Relaxed structures: P-3m1 CaI2(0001) on P63mc BeO(10-10)

2 cells of CaI2(0001) on 3 of BeO(10-10), with [11-20] along [0001]; the film is strained by +4.1% and −2.4% in the plane and −1.1% along its normal. The learned potential PET-MAD placed the film on the substrate, for up to three pairs of terminations. DFT then relaxed up to 6 Å on each side of the interface, with the rest of the substrate held and the rest of the film rigid, and the same atoms of each slab alone.

The interface (42 Be, 6 Ca, 12 I and 42 O atoms), relaxed in r2SCAN+rVV10:
102
Lattice="0 4.3662 0 -8.0661 0 0 0 0 50.4" pbc="T T F"
O -5.379 2.743 7.62
O -2.69 2.743 7.62
O -0.001 2.743 7.62
Be -5.379 4.226 7.842
Be -2.69 4.226 7.842
Be -0.002 4.226 7.842
O -6.724 0.538 8.319
O -4.035 0.538 8.319
O -1.346 0.538 8.319
Be -6.723 2.197 8.254
Be -4.034 2.197 8.254
Be -1.345 2.197 8.254
O -6.723 2.722 9.912
O -4.034 2.722 9.912
O -1.345 2.722 9.912
Be -6.722 4.351 9.943
Be -4.033 4.351 9.943
Be -1.344 4.351 9.943
O -5.377 0.537 10.67
O -2.689 0.537 10.67
O 0 0.537 10.67
Be -5.378 2.193 10.664
Be -2.689 2.193 10.664
Be -0.001 2.193 10.664
Be -5.377 0 12.225
Be -2.689 0 12.225
Be 0 0 12.225
O -5.377 2.716 12.225
O -2.689 2.716 12.225
O 0 2.716 12.225
O -6.722 0.533 13.001
O -4.033 0.533 13.001
O -1.344 0.533 13.001
Be -6.722 2.183 13.001
Be -4.033 2.183 13.001
Be -1.344 2.183 13.001
Be -6.722 0 14.553
Be -4.033 0 14.553
Be -1.344 0 14.553
O -6.722 2.716 14.553
O -4.033 2.716 14.553
O -1.344 2.716 14.553
O -5.377 0.533 15.329
O -2.689 0.533 15.329
O 0 0.533 15.329
Be -5.377 2.183 15.329
Be -2.689 2.183 15.329
Be 0 2.183 15.329
Be -5.377 0 16.882
Be -2.689 0 16.882
Be 0 0 16.882
O -5.377 2.716 16.882
O -2.689 2.716 16.882
O 0 2.716 16.882
O -6.722 0.533 17.658
O -4.033 0.533 17.658
O -1.344 0.533 17.658
Be -6.722 2.183 17.658
Be -4.033 2.183 17.658
Be -1.344 2.183 17.658
Be -6.721 0.011 19.224
Be -4.034 0.011 19.225
Be -1.344 0.011 19.225
O -6.721 2.718 19.216
O -4.033 2.718 19.217
O -1.344 2.718 19.217
Be -2.688 2.168 19.949
O -5.377 0.538 19.973
O -2.689 0.537 19.974
O 0 0.538 19.972
Be -8.064 2.168 19.952
Be -5.379 2.168 19.951
Be -8.063 0.012 21.638
Be -5.379 0.013 21.639
Be -2.688 0.009 21.64
O -5.377 2.719 21.577
O -2.688 2.715 21.578
O 0 2.718 21.577
Be -4.034 2.042 22.062
Be -1.343 2.041 22.062
Be -6.721 2.052 22.079
O -6.721 0.566 22.262
O -4.035 0.557 22.266
O -1.342 0.556 22.264
I -2.657 1.181 25.437
I -6.71 3.292 25.357
Ca -5.315 1.136 27.132
Ca -1.276 3.341 27.174
I -7.937 1.147 28.903
I -3.944 3.329 28.895
I -2.486 1.122 32.34
I -6.519 3.305 32.34
Ca -5.142 1.122 34.101
Ca -1.109 3.305 34.101
I -7.8 1.122 35.86
I -3.767 3.305 35.86
I -2.367 1.118 39.304
I -6.4 3.301 39.304
Ca -5.017 1.117 41.069
Ca -0.984 3.3 41.069
I -7.668 1.118 42.821
I -3.635 3.301 42.821

The strained slab of P-3m1 CaI2(0001) alone (6 Ca and 12 I atoms), relaxed in r2SCAN+rVV10:
18
Lattice="0 4.3662 0 -8.0661 0 0 0 0 30.72" pbc="T T F"
I -2.577 1.072 6.637
I -6.61 3.255 6.637
Ca -5.228 1.071 8.388
Ca -1.195 3.254 8.388
I -7.88 1.072 10.147
I -3.847 3.255 10.147
I -2.458 1.07 13.603
I -6.492 3.253 13.603
Ca -5.114 1.07 15.363
Ca -1.081 3.253 15.363
I -7.772 1.07 17.123
I -3.739 3.253 17.123
I -2.34 1.066 20.567
I -6.373 3.249 20.567
Ca -4.99 1.065 22.331
Ca -0.957 3.248 22.331
I -7.641 1.066 24.083
I -3.607 3.249 24.083
